Relaxed structures from a DFT study of interstitial H near the interface of HfO2/SiO2 on Si(001)

They can include metastable forms and reference structures, such as a clean host or a free molecule. Learned potentials proposed many of the starting structures, and made any amorphous part.

A periodic cell (H5Hf33O130Si122, charge -1), relaxed in r2SCAN:
290
Lattice="10.8885 0 0 0 10.8885 0 1.0762 -0.3654 37.9438" pbc="T T T"
O 2.854 2.735 0.151
O 8.312 8.122 0.192
Si 9.466 9.268 0.239
Si 4.038 3.855 0.276
Si 1.592 1.734 0.411
Si 2.004 7.045 0.354
Si 4.099 9.392 0.405
Si 7.199 6.973 0.476
Si 7.513 1.798 0.551
Si 9.181 3.581 0.592
Si 0.24 8.144 1.523
Si 2.823 0.053 1.605
Si 5.676 2.778 1.641
Si 8.487 0.02 1.697
Si 3.028 5.465 1.706
Si 5.63 8.196 1.727
Si 0.097 2.766 1.844
Si 8.303 5.387 1.783
Si 4.267 1.38 2.966
Si 9.779 6.798 2.983
Si 1.522 9.53 2.985
Si 7.03 9.577 3.029
Si 6.921 4.106 3.147
Si 1.556 4.162 3.057
Si 4.336 6.809 3.115
Si 9.776 1.298 3.183
Si 5.622 0.027 4.372
Si 2.92 2.741 4.364
Si 8.34 2.708 4.431
Si 0.206 5.492 4.428
Si 2.903 8.191 4.375
Si 8.395 8.169 4.356
Si 5.635 5.47 4.521
Si 0.247 10.837 4.481
Si 1.595 1.375 5.777
Si 6.968 1.367 5.773
Si 4.238 4.086 5.791
Si 9.722 4.094 5.766
Si 1.556 6.849 5.773
Si 7.046 6.84 5.793
Si 4.274 9.546 5.753
Si 9.722 9.502 5.785
Si 8.347 0 7.106
Si 5.62 2.734 7.129
Si 11.088 2.729 7.124
Si 2.894 5.474 7.127
Si 5.647 8.193 7.129
Si 2.937 0.02 7.15
Si 8.378 5.452 7.154
Si 11.079 8.161 7.154
Si 4.294 1.387 8.516
Si 9.699 1.364 8.472
Si 1.542 4.119 8.486
Si 6.981 4.086 8.491
Si 4.277 6.812 8.486
Si 9.725 6.811 8.53
Si 1.552 9.532 8.491
Si 7.01 9.551 8.498
Si 11.036 -0.021 9.826
Si 8.326 2.71 9.849
Si 2.931 2.787 9.835
Si 5.674 0.033 9.861
Si 5.63 5.449 9.858
Si 11.072 5.442 9.882
Si 2.929 8.182 9.851
Si 8.348 8.18 9.874
Si 1.532 1.385 11.074
Si 9.653 4.089 11.201
Si 1.557 6.823 11.212
Si 6.97 6.82 11.222
Si 4.331 9.546 11.188
Si 7.004 1.362 11.288
Si 4.295 4.108 11.269
Si 9.683 9.538 11.27
Si 2.94 0.088 12.399
Si 11.022 2.652 12.438
Si 2.937 5.518 12.597
Si 8.308 5.465 12.589
Si 5.659 8.196 12.62
Si 11.081 8.169 12.584
Si 8.304 -0.038 12.702
Si 5.656 2.737 12.66
Si 1.499 4.039 13.699
Si 1.637 9.611 13.743
Si 4.256 1.313 13.925
Si 9.741 1.331 13.949
Si 6.973 4.133 14.047
Si 9.706 6.815 13.952
Si 4.224 6.941 14.02
Si 6.979 9.479 14.165
Si 2.593 2.514 15.053
Si 10.916 5.173 15.078
Si 0.521 0.179 15.167
Si 8.675 2.97 15.224
Si 3.254 8.784 15.216
Si 5.071 10.407 15.24
Si 5.789 5.788 15.311
Si 8.211 7.84 15.494
O 1.539 1.383 15.589
O 9.82 4.075 15.673
O 7.022 6.761 15.773
H 0.845 5.796 16.141
O 3.008 3.334 16.383
O 8.1 2.216 16.541
H 5.342 -0.044 16.639
O 11.177 10.241 16.565
O 4.96 5.495 16.674
O 2.476 8.663 16.682
O 8.875 8.097 16.981
Si 1.267 9.361 17.544
O 6.336 3.624 17.703
Si 2.532 3.377 17.934
O 10.01 5.896 17.909
Si 7.703 2.795 18.028
O 0.986 3.923 18.03
Si 5.205 4.74 18.09
Si 9.783 7.475 18.198
O 11.219 8.223 18.202
O 2.662 1.888 18.532
O 9.125 3.496 18.479
O 3.727 4.25 18.604
Si 10.431 4.476 18.601
O 1.938 10.262 18.702
O 7.292 1.536 18.941
O 5.784 5.698 19.241
Si 2.067 0.772 19.527
O 9.069 7.645 19.664
O 0.578 1.312 19.899
H 7.082 3.912 19.863
O 6.71 10.051 19.974
Si 7.494 0.578 20.223
O 10.668 4.764 20.159
O 9.111 0.371 20.365
Si 6.495 5.044 20.652
O 2.946 0.602 20.863
Si 10.378 1.078 21.047
Si 9.318 7.989 21.246
Hf 6.06 8.71 21.269
O 6.373 6.64 21.37
O 5.337 4.17 21.476
O 10.446 9.043 21.469
O 7.064 1.23 21.63
O 7.897 4.88 21.644
O 3.26 5.745 21.683
O 10.053 2.465 21.899
Hf 9.855 4.506 21.883
O 4.177 8.237 21.905
O 7.931 8.503 22.019
O 1.583 7.714 22.12
O 2.901 3.155 22.194
Si 3.95 4.376 22.209
O 9.596 6.669 22.211
O 11.011 0.312 22.334
Si 3.037 7.179 22.365
O 5.482 10.222 22.557
Hf 3.177 1.053 22.786
O 11.402 4.853 23.148
Hf 7.609 6.471 23.127
Hf 0.73 9.254 23.081
O 2.61 9.973 23.262
Hf 6.606 0.821 23.514
O 4.943 1.941 23.576
O 1.618 1.825 23.722
O 3.898 4.596 23.879
O 6.525 4.955 23.925
Hf 10.465 1.542 23.968
O 8.441 1.915 24.006
O 8.974 4.762 24.005
O 3.351 7.2 24.042
O 5.907 7.546 23.953
Hf 4.496 9.145 24.065
Hf 1.905 3.837 24.199
O 11.486 7.868 24.632
Hf 10.439 6.075 24.689
O 8.675 7.352 24.738
O 10.69 10.606 24.733
O 6.219 10.124 24.895
O 3.715 0.366 25.048
Hf 7.571 3.568 25.026
Hf 5.1 5.933 25.003
O 11.047 3.065 25.268
O 6.613 1.651 25.541
O 1.387 5.501 25.471
Hf 4.581 2.203 25.706
O 2.753 3.013 25.919
O 5.631 3.996 26.008
Hf 2.18 7.324 25.984
O 3.745 8.776 25.989
O 6.674 6.306 26.385
O 3.777 6.026 26.508
O 8.629 9.749 26.474
O 9.818 6.02 26.589
Hf 6.86 -0.244 26.734
Hf 8.313 7.561 26.714
Hf 10.545 10.404 26.776
O 1.474 0.772 26.863
O 8.03 3.758 26.928
O 1.312 9.123 26.856
Hf 3.054 10.478 26.862
O 9.935 1.441 27.026
Hf 0.964 2.711 27.153
O 4.709 0.906 27.351
O 6.503 8.847 27.564
Hf 6.52 4.905 27.904
O 10.004 7.964 27.994
O 1.958 6.909 28.064
O 7.284 1.125 28.194
O 10.41 3.912 28.2
O 2.253 3.803 28.319
Hf 8.9 2.489 28.373
O 4.908 3.685 28.523
Hf 3.397 5.485 28.482
O 8.056 6.154 28.548
Hf 9.983 5.869 28.709
O 2.807 9.711 28.844
O 5.234 6.401 28.866
O 10.645 10.342 28.871
Hf 0.859 8.515 28.955
Hf 5.609 1.865 29.203
O 0.945 1.874 29.359
O 7.315 3.448 29.412
Hf 5.779 8.34 29.376
O 5.415 10.499 29.682
O 3.735 1.505 29.907
O 11.072 6.952 30.108
Hf 2.381 2.985 30.189
O 9.297 1.871 30.279
O 2.896 5.135 30.379
O 7.394 8.213 30.363
Hf 3.598 10.36 30.508
Hf 10.919 0.494 30.576
O 9.553 4.648 30.75
O 4.418 8.477 30.896
O 0.966 9.365 30.875
O 5.875 2.479 31.251
Hf 7.948 3.238 31.383
O 1.958 0.856 31.616
O 1.08 3.684 31.663
Si 7.726 8.408 31.928
Si 10.598 4.499 31.958
O 3.533 3.397 32.057
O 7.085 4.92 32.074
Hf 11.179 7.869 32.108
O 9.186 7.849 32.198
O 9.904 0.078 32.277
O 2.406 7.22 32.26
O 7.476 9.954 32.316
Hf 2.53 5.191 32.443
Si 4.848 2.601 32.511
O 7.843 1.712 32.643
O 11.252 5.818 32.612
O 3.231 9.842 32.715
O 6.52 7.589 32.751
Si 8.432 0.244 32.917
O 4.263 1.135 32.92
O 4.738 5.947 32.94
Hf 4.072 7.96 32.942
Si 2.758 0.477 32.998
O 9.789 3.594 33.079
Si 6.387 5.938 33.08
O 5.449 3.323 33.851
O 11.208 8.713 33.918
O 1.93 0.777 34.321
O 2.446 5.198 34.416
O 8.282 0.063 34.547
O 7.195 5.833 34.5
Si 9.995 3.442 34.73
O 3.431 7.619 34.816
O 11.518 2.887 35.088
O 9.266 7.464 35.241
O 3.494 2.536 35.346
O 8.802 2.512 35.269
O 9.645 4.912 35.295
Si 10.766 8.135 35.343
Si 1.962 1.955 35.441
Si 5.12 2.796 35.369
Si 2.454 6.455 35.424
Si 7.823 1.242 35.547
O 6.209 1.571 35.521
Si 8.49 6.059 35.462
O 11.835 6.985 35.733
O 5.444 3.799 36.621
O 10.805 9.22 36.591
O 1.863 1.263 36.909
O 2.875 5.884 36.896
O 7.86 5.998 36.964
O 8.156 0.777 37.054
H 5.824 9.602 37.141
H 10.753 3.645 37.214
O 4.092 7.892 37.878

A periodic cell (H5Hf33O130Si122, charge -1), relaxed in r2SCAN:
290
Lattice="10.8885 0 0 0 10.8885 0 1.0762 -0.3654 37.9438" pbc="T T T"
O 2.865 2.74 0.17
O 8.327 8.127 0.209
Si 9.471 9.283 0.245
Si 4.042 3.869 0.288
Si 1.599 1.745 0.43
Si 2.012 7.057 0.36
Si 4.116 9.397 0.401
Si 7.208 6.985 0.494
Si 7.522 1.814 0.559
Si 9.198 3.594 0.597
Si 0.257 8.166 1.524
Si 2.844 0.061 1.604
Si 5.692 2.801 1.648
Si 8.504 0.038 1.701
Si 3.042 5.482 1.713
Si 5.646 8.215 1.736
Si 8.325 5.399 1.788
Si 0.113 2.786 1.859
Si 4.291 1.391 2.962
Si 9.804 6.811 2.981
Si 1.547 9.543 2.986
Si 7.053 9.592 3.032
Si 1.58 4.177 3.064
Si 4.359 6.821 3.119
Si 9.799 1.309 3.187
Si 6.946 4.12 3.152
Si 5.651 0.045 4.37
Si 8.368 2.722 4.431
Si 2.95 2.754 4.361
Si 0.234 5.511 4.427
Si 2.931 8.206 4.375
Si 8.425 8.184 4.351
Si 0.279 -0.036 4.48
Si 5.665 5.486 4.522
Si 4.308 9.56 5.747
Si 1.631 1.389 5.772
Si 7.003 1.379 5.769
Si 4.273 4.096 5.787
Si 9.757 4.109 5.759
Si 1.59 6.862 5.77
Si 7.082 6.855 5.788
Si 9.757 9.513 5.779
Si 2.978 0.037 7.143
Si 8.386 0.013 7.096
Si 0.24 2.747 7.114
Si 5.662 2.748 7.122
Si 2.933 5.488 7.119
Si 8.419 5.468 7.145
Si 0.229 8.177 7.148
Si 5.688 8.21 7.12
Si 4.343 1.397 8.507
Si 9.745 1.377 8.454
Si 1.587 4.132 8.476
Si 7.027 4.1 8.479
Si 4.323 6.826 8.472
Si 9.771 6.823 8.521
Si 1.599 9.545 8.479
Si 7.053 9.565 8.489
Si 11.088 -0.002 9.806
Si 8.377 2.722 9.829
Si 2.988 2.805 9.817
Si 5.679 5.466 9.841
Si 2.983 8.199 9.836
Si 5.72 0.042 9.855
Si 11.126 5.461 9.87
Si 8.395 8.194 9.858
Si 1.602 1.393 11.047
Si 9.711 4.096 11.175
Si 1.622 6.84 11.196
Si 7.016 6.836 11.204
Si 4.383 9.55 11.186
Si 9.739 9.554 11.241
Si 7.058 1.379 11.267
Si 4.35 4.126 11.253
Si 2.997 0.1 12.39
Si 11.106 2.671 12.399
Si 8.361 5.473 12.55
Si 5.709 2.751 12.639
Si 3.007 5.542 12.587
Si 5.712 8.199 12.623
Si 11.15 8.197 12.551
Si 8.364 -0.023 12.668
Si 1.577 4.056 13.676
Si 1.7 9.624 13.742
Si 4.317 1.328 13.912
Si 9.833 1.335 13.882
Si 9.774 6.826 13.881
Si 7.028 4.15 14.016
Si 4.284 6.943 14.049
Si 7.046 9.499 14.137
Si 2.663 2.538 15.044
Si 10.988 5.205 15.028
Si 8.773 2.989 15.111
Si 0.588 0.203 15.158
Si 3.316 8.807 15.224
Si 5.141 10.423 15.225
Si 5.869 5.793 15.332
Si 8.296 7.848 15.414
O 1.597 1.418 15.572
O 9.885 4.105 15.6
O 7.106 6.782 15.725
H 0.898 5.831 16.103
O 8.235 2.184 16.42
O 3.087 3.346 16.382
H 5.415 -0.021 16.621
O 11.244 10.292 16.569
O 2.541 8.717 16.692
O 5.136 5.507 16.756
O 9.013 8.078 16.869
Si 1.329 9.41 17.555
O 6.471 3.55 17.683
Si 7.88 2.782 17.89
Si 2.617 3.384 17.939
O 10.153 5.926 17.927
H 8.503 10.366 17.899
O 1.098 3.979 18.055
Si 5.345 4.641 18.11
Si 9.859 7.498 18.143
O 11.274 8.276 18.205
O 9.231 3.548 18.36
O 2.695 1.899 18.542
O 3.852 4.208 18.604
Si 10.533 4.503 18.622
O 1.981 10.298 18.731
O 7.511 1.593 18.891
Si 7.992 0.072 19.136
O 6.024 5.394 19.347
O 9.029 7.694 19.531
Si 2.077 0.811 19.559
O 6.705 10.106 19.646
O 0.577 1.337 19.901
O 9.199 0.171 20.215
O 10.681 4.691 20.203
O 2.929 0.671 20.91
Si 6.383 4.958 20.878
Si 10.344 0.978 20.997
O 7.806 4.214 21.049
Si 9.142 7.851 21.149
O 5.223 3.953 21.474
Hf 6.242 9.608 21.46
O 10.331 8.767 21.58
O 3.475 5.887 21.662
O 6.355 6.328 21.669
Hf 9.653 4.393 21.818
O 9.933 2.33 21.856
O 1.841 7.922 21.948
O 7.747 8.364 21.854
O 9.235 6.448 22
O 4.492 8.426 22.065
O 2.791 3.251 22.242
O 7.426 0.046 22.262
O 10.939 0.194 22.282
Si 3.898 4.429 22.26
Si 3.272 7.353 22.317
O 4.974 -0.114 22.717
Hf 3.193 1.096 22.845
Hf 0.726 9.195 23.025
O 11.219 4.792 23.146
Hf 7.463 6.634 23.304
O 2.524 10.055 23.387
O 1.496 1.826 23.701
Hf 6.521 0.917 23.754
O 4.877 2.191 23.795
Hf 10.371 1.53 23.899
O 3.768 4.713 23.901
O 6.402 5.001 23.937
O 8.319 2.112 24.028
O 8.791 4.879 23.961
O 3.363 7.305 24.026
Hf 1.794 3.839 24.167
O 5.903 7.647 24.208
Hf 4.401 9.282 24.158
O 11.461 7.809 24.535
Hf 10.355 6.038 24.714
O 10.555 10.644 24.745
O 8.725 7.469 24.783
O 6.172 10.183 24.937
Hf 5.01 5.986 25.05
Hf 7.472 3.671 25.092
O 3.687 0.425 25.15
O 10.921 3.065 25.259
O 1.314 5.506 25.464
O 6.575 1.69 25.741
Hf 4.496 2.287 25.849
O 2.64 3.037 25.918
Hf 2.093 7.348 25.969
O 3.64 8.815 26.034
O 5.541 4.072 26.068
O 6.672 6.276 26.411
O 3.68 6.083 26.533
O 9.729 5.997 26.609
O 8.531 9.793 26.563
Hf 8.249 7.594 26.755
O 1.194 9.129 26.845
Hf 10.455 10.453 26.773
Hf 6.754 -0.216 26.851
O 1.385 0.798 26.89
Hf 2.962 10.508 26.913
O 7.952 3.777 27.005
O 9.859 1.476 27.085
Hf 0.857 2.738 27.135
O 4.649 0.875 27.449
O 6.413 8.823 27.595
Hf 6.447 4.912 27.969
O 9.908 7.947 28.024
O 1.838 6.909 28.056
O 10.345 3.92 28.241
O 7.239 1.089 28.326
O 2.177 3.804 28.328
Hf 8.825 2.508 28.43
O 4.832 3.626 28.526
Hf 3.278 5.504 28.491
O 7.977 6.163 28.613
Hf 9.9 5.872 28.744
O 5.138 6.383 28.886
O 2.708 9.699 28.861
O 10.563 10.343 28.894
Hf 11.655 8.528 28.961
Hf 5.539 1.848 29.27
O 0.883 1.872 29.401
Hf 5.701 8.325 29.414
O 7.234 3.457 29.472
O 5.324 10.456 29.727
O 3.664 1.483 29.971
O 11 6.965 30.132
Hf 2.32 2.984 30.2
O 9.242 1.892 30.335
O 2.825 5.147 30.393
O 7.318 8.217 30.401
Hf 3.495 10.33 30.539
Hf 10.852 0.495 30.6
O 9.488 4.655 30.78
O 4.321 8.444 30.916
O 0.923 9.367 30.89
O 5.816 2.466 31.302
Hf 7.888 3.239 31.432
O 1.885 0.843 31.665
O 1.025 3.689 31.68
Si 10.542 4.499 31.978
Si 7.663 8.416 31.962
O 3.478 3.407 32.074
O 7.032 4.928 32.113
Hf 11.123 7.871 32.121
O 9.127 7.862 32.228
O 9.842 0.067 32.303
O 2.344 7.22 32.297
O 7.409 9.96 32.353
Si 4.781 2.604 32.55
Hf 2.467 5.193 32.463
O 11.192 5.82 32.634
O 7.79 1.713 32.694
O 3.187 9.843 32.748
O 6.459 7.596 32.789
Si 8.377 0.242 32.951
Si 2.699 0.474 33.037
O 4.194 1.15 32.981
O 4.685 5.947 32.976
Hf 4.017 7.956 32.969
O 9.743 3.591 33.105
Si 6.333 5.943 33.117
O 5.399 3.333 33.878
O 11.173 8.712 33.933
O 1.883 0.768 34.37
O 2.39 5.197 34.439
O 7.151 5.844 34.535
O 8.239 0.059 34.582
Si 9.957 3.444 34.754
O 3.38 7.622 34.844
O 11.479 2.888 35.115
O 8.767 2.516 35.301
O 9.607 4.917 35.315
O 9.23 7.473 35.263
O 3.454 2.549 35.381
Si 5.082 2.804 35.394
Si 2.407 6.454 35.446
Si 10.732 8.139 35.359
Si 1.926 1.96 35.473
Si 8.456 6.067 35.483
Si 7.785 1.246 35.574
O 6.171 1.579 35.553
O 11.791 6.985 35.766
O 5.424 3.819 36.632
O 10.787 9.238 36.597
O 1.841 1.276 36.947
O 2.849 5.888 36.916
O 7.842 6.008 36.992
O 8.129 0.783 37.08
H 5.842 9.602 37.136
H 10.777 3.666 37.225
O 4.114 7.89 37.877

A periodic cell (H5Hf33O130Si122, charge -1), relaxed in r2SCAN:
290
Lattice="10.8885 0 0 0 10.8885 0 1.0762 -0.3654 37.9438" pbc="T T T"
O 2.855 2.75 0.123
O 8.316 8.133 0.172
Si 9.466 9.284 0.242
Si 4.038 3.871 0.271
Si 1.596 1.75 0.406
Si 2.006 7.062 0.359
Si 4.103 9.404 0.4
Si 7.203 6.988 0.478
Si 7.515 1.813 0.553
Si 9.184 3.596 0.587
Si 0.243 8.163 1.524
Si 2.829 0.069 1.598
Si 5.677 2.796 1.636
Si 8.489 0.036 1.697
Si 3.033 5.481 1.705
Si 5.634 8.213 1.724
Si 0.103 2.784 1.838
Si 8.311 5.403 1.779
Si 4.271 1.397 2.963
Si 9.784 6.814 2.983
Si 1.529 9.55 2.981
Si 7.034 9.593 3.03
Si 6.927 4.123 3.141
Si 1.561 4.179 3.057
Si 4.342 6.825 3.114
Si 9.784 1.315 3.179
Si 5.628 0.047 4.371
Si 8.347 2.727 4.426
Si 2.927 2.758 4.363
Si 0.213 5.511 4.428
Si 2.909 8.21 4.373
Si 8.402 8.187 4.355
Si 0.256 -0.032 4.477
Si 5.645 5.487 4.518
Si 1.602 1.393 5.776
Si 6.977 1.387 5.771
Si 4.248 4.104 5.788
Si 9.728 4.113 5.763
Si 1.563 6.87 5.772
Si 7.054 6.857 5.792
Si 9.733 9.521 5.78
Si 4.28 9.565 5.753
Si 8.36 0.02 7.101
Si 0.208 2.749 7.12
Si 5.631 2.753 7.13
Si 2.907 5.496 7.122
Si 5.656 8.211 7.126
Si 2.944 0.04 7.152
Si 8.386 5.472 7.155
Si 11.087 8.184 7.155
Si 4.306 1.404 8.516
Si 9.71 1.384 8.469
Si 1.555 4.141 8.476
Si 6.989 4.109 8.494
Si 4.287 6.833 8.487
Si 9.732 6.835 8.53
Si 1.562 9.552 8.496
Si 7.023 9.57 8.489
Si 11.046 0.002 9.828
Si 8.338 2.731 9.846
Si 2.945 2.815 9.828
Si 5.688 0.044 9.853
Si 5.638 5.473 9.865
Si 11.094 5.471 9.87
Si 2.944 8.202 9.856
Si 8.35 8.201 9.876
Si 1.555 1.41 11.065
Si 9.677 4.118 11.179
Si 1.575 6.84 11.219
Si 6.966 6.85 11.237
Si 4.356 9.557 11.192
Si 7.011 1.378 11.277
Si 4.297 4.137 11.277
Si 9.69 9.557 11.266
Si 2.969 0.11 12.38
Si 11.049 2.692 12.418
Si 5.656 2.746 12.648
Si 8.338 5.495 12.568
Si 2.955 5.552 12.628
Si 11.104 8.201 12.576
Si 8.306 -0.019 12.693
Si 5.648 8.205 12.666
Si 1.514 4.064 13.716
Si 1.672 9.641 13.714
Si 4.264 1.325 13.931
Si 9.773 1.354 13.893
Si 9.729 6.843 13.939
Si 6.995 4.149 13.999
Si 4.191 6.982 14.109
Si 6.98 9.515 14.181
Si 0.534 0.192 15.12
Si 2.599 2.522 15.066
Si 10.916 5.195 15.085
Si 8.698 2.98 15.158
Si 5.828 5.787 15.286
Si 3.161 8.846 15.34
Si 5.055 10.42 15.267
Si 8.236 7.868 15.477
O 1.535 1.403 15.602
O 9.818 4.083 15.662
O 7.041 6.786 15.72
H 0.797 5.811 16.185
O 3.05 3.341 16.399
O 11.078 10.206 16.419
O 8.121 2.203 16.476
H 5.373 0.026 16.637
O 5.156 5.379 16.712
O 2.339 8.812 16.721
O 8.877 8.054 16.979
Si 0.978 9.475 17.737
Si 7.846 2.665 17.999
Si 2.593 3.403 17.951
O 6.465 3.515 17.963
O 9.865 5.787 17.971
O 11.338 7.897 18.025
O 1.052 3.961 18.058
Si 5.321 4.646 18.127
Si 9.82 7.408 18.155
O 9.237 3.344 18.525
O 2.74 1.947 18.598
O 3.815 4.266 18.623
Si 10.468 4.43 18.622
H 10.775 10.01 18.646
O 2.152 10.281 18.668
O 7.448 1.419 18.923
O 5.96 5.575 19.297
Si 2.151 0.755 19.504
O 9.089 7.7 19.626
O 0.656 1.306 19.911
O 6.723 10.037 19.992
Si 7.567 0.528 20.246
O 10.717 4.715 20.192
O 9.16 0.29 20.477
Si 6.394 5.17 20.804
O 3.012 0.617 20.88
Si 10.458 1.037 21.038
O 7.841 4.525 21.102
Si 9.235 7.968 21.21
Hf 6.022 8.772 21.293
O 5.29 4.136 21.434
O 6.373 6.634 21.524
O 7.074 1.216 21.622
O 10.356 8.963 21.64
O 3.271 5.76 21.671
Hf 9.743 4.457 21.81
O 10.081 2.414 21.911
O 4.167 8.234 21.916
O 7.872 8.521 22.034
O 9.362 6.565 22.089
O 2.844 3.157 22.183
Si 3.9 4.364 22.193
O 1.563 7.698 22.159
O 11.116 0.288 22.329
Si 3.027 7.185 22.377
O 5.451 10.247 22.571
Hf 3.153 1.041 22.776
O 11.309 4.818 23.145
Hf 0.716 9.243 23.128
Hf 7.602 6.618 23.315
O 2.618 9.959 23.295
Hf 6.597 0.85 23.508
O 4.916 1.948 23.571
O 1.61 1.821 23.758
O 6.485 4.995 23.829
Hf 10.457 1.546 23.934
O 3.862 4.594 23.855
O 8.424 1.98 23.996
O 8.876 4.859 23.959
O 5.901 7.601 24.049
O 3.358 7.198 24.055
Hf 4.467 9.184 24.11
Hf 1.861 3.832 24.172
Hf 10.445 6.037 24.72
O 11.477 7.834 24.668
O 10.647 10.609 24.727
O 8.737 7.448 24.781
O 6.235 10.15 24.889
Hf 7.525 3.602 25.01
Hf 5.057 5.921 24.985
O 3.734 0.342 25.072
O 11.007 3.076 25.258
O 6.595 1.672 25.537
O 1.39 5.484 25.469
Hf 4.556 2.2 25.705
O 2.733 3.018 25.906
O 5.607 4.011 25.946
Hf 2.172 7.321 26.004
O 3.731 8.774 26.025
O 6.709 6.279 26.334
O 3.774 6.022 26.511
O 8.621 9.77 26.516
O 9.8 5.999 26.602
Hf 6.842 -0.235 26.741
Hf 8.312 7.586 26.77
Hf 10.54 10.426 26.777
O 1.469 0.779 26.852
O 8.01 3.759 26.909
O 1.297 9.126 26.866
Hf 3.041 10.479 26.893
O 9.937 1.454 27.037
Hf 0.951 2.719 27.145
O 4.703 0.909 27.356
O 6.503 8.833 27.555
Hf 6.52 4.918 27.89
O 9.989 7.947 28.013
O 1.955 6.907 28.069
O 7.276 1.138 28.189
O 10.402 3.917 28.201
O 2.245 3.798 28.32
Hf 8.888 2.499 28.373
O 4.91 3.686 28.472
Hf 3.392 5.475 28.49
O 8.038 6.171 28.549
Hf 9.97 5.86 28.737
O 5.234 6.401 28.85
O 2.788 9.72 28.864
O 10.63 10.337 28.869
Hf 0.847 8.517 28.968
Hf 5.603 1.882 29.196
O 0.932 1.871 29.351
O 7.306 3.469 29.403
Hf 5.771 8.341 29.379
O 5.415 10.498 29.666
O 3.732 1.514 29.898
O 11.077 6.944 30.11
Hf 2.363 2.977 30.195
O 9.285 1.883 30.272
O 2.908 5.123 30.38
O 7.386 8.216 30.361
Hf 3.608 10.371 30.517
Hf 10.905 0.494 30.577
O 9.543 4.667 30.738
O 4.413 8.481 30.89
O 0.935 9.367 30.88
O 5.857 2.504 31.237
Hf 7.934 3.248 31.386
O 1.949 0.862 31.605
O 1.061 3.693 31.654
Si 7.716 8.411 31.929
Si 10.582 4.509 31.955
O 3.508 3.388 32.067
O 7.077 4.932 32.069
Hf 11.17 7.873 32.126
O 9.177 7.848 32.191
O 9.887 0.095 32.273
O 2.399 7.219 32.253
O 7.468 9.957 32.31
Si 4.836 2.604 32.508
Hf 2.518 5.19 32.453
O 7.816 1.713 32.625
O 11.24 5.821 32.617
O 6.508 7.594 32.748
O 3.215 9.843 32.701
Si 8.415 0.252 32.917
O 4.262 1.123 32.887
O 4.729 5.95 32.938
Hf 4.061 7.959 32.948
Si 2.749 0.48 32.992
O 9.764 3.6 33.062
Si 6.379 5.942 33.083
O 5.444 3.322 33.842
O 11.197 8.727 33.918
O 1.925 0.784 34.312
O 2.44 5.208 34.417
O 8.264 0.074 34.541
O 7.187 5.841 34.498
Si 9.982 3.448 34.722
O 3.418 7.627 34.809
O 11.507 2.892 35.061
O 8.785 2.521 35.249
O 9.257 7.475 35.228
O 3.486 2.547 35.32
O 9.637 4.923 35.276
Si 10.754 8.148 35.349
Si 1.955 1.965 35.435
Si 5.112 2.806 35.368
Si 2.443 6.464 35.433
O 6.197 1.577 35.515
Si 8.484 6.069 35.464
Si 7.81 1.251 35.551
O 11.822 6.991 35.719
O 5.439 3.817 36.608
O 10.804 9.235 36.587
O 1.86 1.279 36.9
O 2.867 5.899 36.898
O 7.86 6.008 36.962
O 8.156 0.792 37.051
H 5.826 9.609 37.13
H 10.745 3.65 37.2
O 4.097 7.903 37.865
